Relaxed crystal structures

In2WO6 (P212121), relaxed in r2SCAN:
{"group": "P2_12_12_1", "cell": {"a": 4.83, "b": 8.922, "c": 20.536}, "sites": [["In", "4a", -0.001, 0.1873, 0.2004], ["In", "4a", 0.002, 0.2103, 0.9334], ["In", "4a", 0.0058, 0.6435, 0.8286], ["In", "4a", 0.0035, 0.629, 0.0617], ["W", "4a", 0.0063, 0.9962, 0.8118], ["W", "4a", 0.0055, 0.9942, 0.0605], ["O", "4a", 0.21, 0.3326, 0.4061], ["O", "4a", 0.2177, 0.64, 0.3914], ["O", "4a", 0.2165, 0.347, 0.6447], ["O", "4a", 0.2283, 0.5225, 0.5135], ["O", "4a", 0.2235, 0.6545, 0.6528], ["O", "4a", 0.2231, 0.4893, 0.7645], ["O", "4a", 0.2269, 0.1388, 0.7652], ["O", "4a", 0.225, 0.0176, 0.1378], ["O", "4a", 0.2284, 0.8323, 0.7821], ["O", "4a", 0.2303, 0.0212, 0.8882], ["O", "4a", 0.2241, 0.1483, 0.0192], ["O", "4a", 0.229, 0.8424, 0.0244]]}
